Relaxed structures: Ia-3 Lu2O3(110) on F-43m GaAs(110)

2 cells of Lu2O3(110) on 6 of GaAs(110), with [001] along [1-1-1]; the film is strained by −4.4% and −4.4% in the plane and +4.3% along its normal. The learned potential PET-MAD placed the film on the substrate, for up to three pairs of terminations. DFT then relaxed up to 6 Å on each side of the interface, with the rest of the substrate held and the rest of the film rigid, and the same atoms of each slab alone.

The strained slab of Ia-3 Lu2O3(110) alone (80 Lu and 120 O atoms), relaxed in r2SCAN+rVV10:
200
Lattice="7.9899 5.6497 0 -7.9899 11.2994 0 0 0 30.72" pbc="T T F"
O 7.759 5.701 6.735
O 1.888 6.012 6.65
O -0.231 8.526 6.735
O -6.102 8.837 6.65
Lu -0.018 2.144 6.82
O 4.2 3.51 6.814
O -0.336 4.198 6.826
O -3.79 6.335 6.814
Lu -0.018 10.619 6.82
O -0.336 12.673 6.826
Lu 1.931 8.051 7.026
Lu -6.059 10.876 7.026
Lu -2.154 5.181 7.095
Lu -2.154 13.655 7.095
O 4.043 7.667 7.218
O -3.946 10.492 7.218
O 1.89 1.741 7.297
Lu 3.8 5.474 7.257
Lu -4.19 8.299 7.257
O 1.89 10.216 7.297
Lu 0.784 5.352 8.342
Lu 0.784 13.826 8.342
O -1.218 6.175 8.648
O -1.218 14.649 8.648
O -0.843 2 8.707
O 4.916 9.952 8.697
O -0.843 10.475 8.707
O -3.074 12.777 8.697
Lu 3.121 2.607 8.758
Lu 7.199 5.423 8.796
Lu -0.791 8.248 8.796
Lu 3.122 11.081 8.758
O 2.686 4.661 8.927
O 1.257 7.455 8.944
O -6.733 10.279 8.944
O 2.686 13.135 8.927
O 5.125 5.724 8.983
O -2.865 8.548 8.983
Lu 5.003 7.881 9.1
Lu -2.987 10.706 9.1
O 1.935 1.755 10.357
O 0.228 4.572 10.435
Lu -1.912 5.122 10.44
O 1.935 10.229 10.357
O 0.228 13.047 10.435
Lu -1.912 13.597 10.44
O 3.624 7.355 10.644
O -4.366 10.18 10.644
Lu -0.073 2.418 10.706
O 4.185 3.145 10.745
Lu 3.881 5.243 10.7
O -3.805 5.97 10.745
Lu -4.109 8.068 10.7
Lu -0.073 10.892 10.706
O 7.593 5.902 10.924
O -0.396 8.727 10.924
O -2.086 3.09 11.03
Lu 1.74 8.18 10.968
Lu -6.25 11.005 10.968
O -2.086 11.565 11.03
Lu 2.802 2.573 12.293
Lu 2.802 11.048 12.293
O 2.675 4.763 12.443
O -1.464 5.839 12.436
O 5.11 5.841 12.421
O -5.315 7.587 12.443
O -2.88 8.666 12.421
O -1.464 14.314 12.436
Lu 0.585 5.014 12.572
Lu 4.684 7.911 12.575
Lu -3.305 10.736 12.575
Lu 0.585 13.489 12.572
O 0.682 2.808 12.712
O 1.045 7.071 12.708
O 2.874 9.003 12.731
O -6.944 9.896 12.708
O 0.682 11.283 12.712
O -5.116 11.828 12.731
Lu 7.011 5.09 12.857
Lu -0.979 7.915 12.857
O -2.114 3.123 14.138
O -2.114 11.598 14.138
O 3.759 2.848 14.231
Lu 3.943 5.057 14.182
Lu -4.046 7.882 14.182
O 3.759 11.322 14.231
O 0.002 0.554 14.408
O 0.002 9.029 14.408
Lu -2.087 5.245 14.462
O 3.815 7.108 14.523
Lu 1.908 8.07 14.464
O -4.175 9.933 14.523
Lu -6.082 10.895 14.464
Lu -2.087 13.72 14.462
Lu -0.13 2.607 14.743
O 0.056 4.818 14.695
Lu -0.13 11.081 14.743
O 0.056 13.292 14.695
O 5.928 4.542 14.787
O -2.062 7.367 14.787
Lu 4.794 8.227 16.069
Lu -3.195 11.052 16.069
O 3.134 4.853 16.215
O 0.94 7.137 16.197
O -4.856 7.677 16.215
O 2.769 9.069 16.22
O -5.221 11.894 16.22
O 0.94 15.611 16.197
Lu 3.229 2.651 16.352
Lu 7.119 5.401 16.353
Lu -0.871 8.226 16.353
Lu 3.229 11.125 16.352
O 1.139 2.901 16.484
O -2.709 4.654 16.489
O 6.695 7.475 16.508
O -1.295 10.3 16.508
O 1.14 11.376 16.484
O -2.709 13.128 16.489
Lu 1.013 5.09 16.633
Lu 1.013 13.564 16.633
O 5.918 4.564 17.918
O -2.072 7.389 17.918
O 4.22 7.404 18.004
Lu 2.071 7.966 17.956
O -3.77 10.229 18.004
Lu -5.919 10.791 17.956
Lu -0.089 2.417 18.24
O -0.364 4.534 18.183
Lu 3.905 5.245 18.24
Lu -4.085 8.07 18.24
Lu -0.089 10.892 18.24
O -0.364 13.008 18.183
O 0.186 0.303 18.299
O 0.186 8.778 18.299
O 3.59 3.087 18.475
Lu -2.25 5.346 18.523
O 3.59 11.562 18.475
Lu -2.25 13.821 18.523
O 1.893 5.925 18.565
O -6.097 8.75 18.565
Lu 6.772 5.386 19.871
Lu -1.218 8.211 19.871
O -1.324 1.932 19.989
O 1.126 3.046 19.968
O 2.534 8.682 19.977
O -1.324 10.407 19.989
O -5.456 11.507 19.977
O 1.125 11.52 19.968
Lu 4.576 7.835 20.128
Lu -3.414 10.66 20.128
Lu 0.684 5.113 20.157
Lu 0.684 13.588 20.157
O -2.957 4.252 20.281
O 4.641 5.617 20.324
O -1.146 6.169 20.326
O -3.349 8.441 20.324
O -2.957 12.726 20.281
O -1.146 14.643 20.326
Lu 3.038 2.282 20.406
Lu 3.038 10.756 20.406
Lu -0.06 2.263 21.727
O 1.901 5.976 21.741
O -6.089 8.801 21.741
Lu -0.06 10.738 21.727
O 7.761 5.687 21.784
O -0.229 8.512 21.784
Lu 1.93 8.095 22.044
Lu -6.06 10.92 22.044
O 3.991 3.37 22.053
O -0.15 4.309 22.088
O -3.998 6.195 22.053
O -0.15 12.784 22.088
Lu -2.075 5.213 22.191
Lu -2.075 13.687 22.191
O 1.922 1.738 22.324
O 4.12 7.692 22.27
O 1.922 10.212 22.324
O -3.87 10.517 22.27
Lu 3.885 5.435 22.486
Lu -4.105 8.26 22.486
Lu 0.841 5.538 23.6
Lu 0.841 14.013 23.6
O -0.821 2.077 23.747
O -1.133 6.308 23.695
O -0.821 10.551 23.747
O -1.133 14.782 23.695
Lu 3.063 2.589 23.809
Lu 3.063 11.063 23.809
Lu 7.263 5.508 23.866
Lu -0.727 8.333 23.866
O 1.333 7.614 24.037
O 4.801 9.999 23.999
O -6.657 10.439 24.037
O -3.189 12.824 23.999
O 5.16 5.86 24.121
Lu 5.167 7.948 24.082
O -2.83 8.685 24.121
Lu -2.823 10.773 24.082
O 2.563 4.527 24.159
O 2.563 13.001 24.159
